Relaxed point defects in CuTa2O6 (P1)

Each is one defect in a periodic cell, named by the atoms that it adds and removes. Nearby atoms may have rearranged, and its site needn't be the most stable one. Unless it was free, the lattice is the bulk crystal's, which may come from another functional.

One interstitial He atom (Cu2HeO12Ta4, net moment 2 μB), relaxed in r2SCAN with the lattice free:
19
Lattice="-2.4801 4.7018 -0.0258 -5.5459 -0.0137 0.0516 -2.5736 -1.4604 8.5251" pbc="T T T"
Ta -5.518 -0.022 0.1
O -5.722 1.786 0.754
O -4.148 4.354 1.048
Cu -2.1 1.89 1.334
O -6.756 4.157 1.353
Ta -5.18 3.196 2.159
O -3.64 2.074 2.565
O -6.658 2.085 3.105
He -5.377 0.112 3.289
O -2.643 -0.423 3.797
Ta -8.052 1.595 4.368
O -8.269 3.39 5.032
O -4.222 1.258 5.316
Cu -4.629 3.498 5.579
O -6.843 1.075 5.687
Ta -5.236 0.106 6.451
O -3.678 -1.005 6.836
O -6.674 -1.058 7.373
O -5.185 1.185 8.059
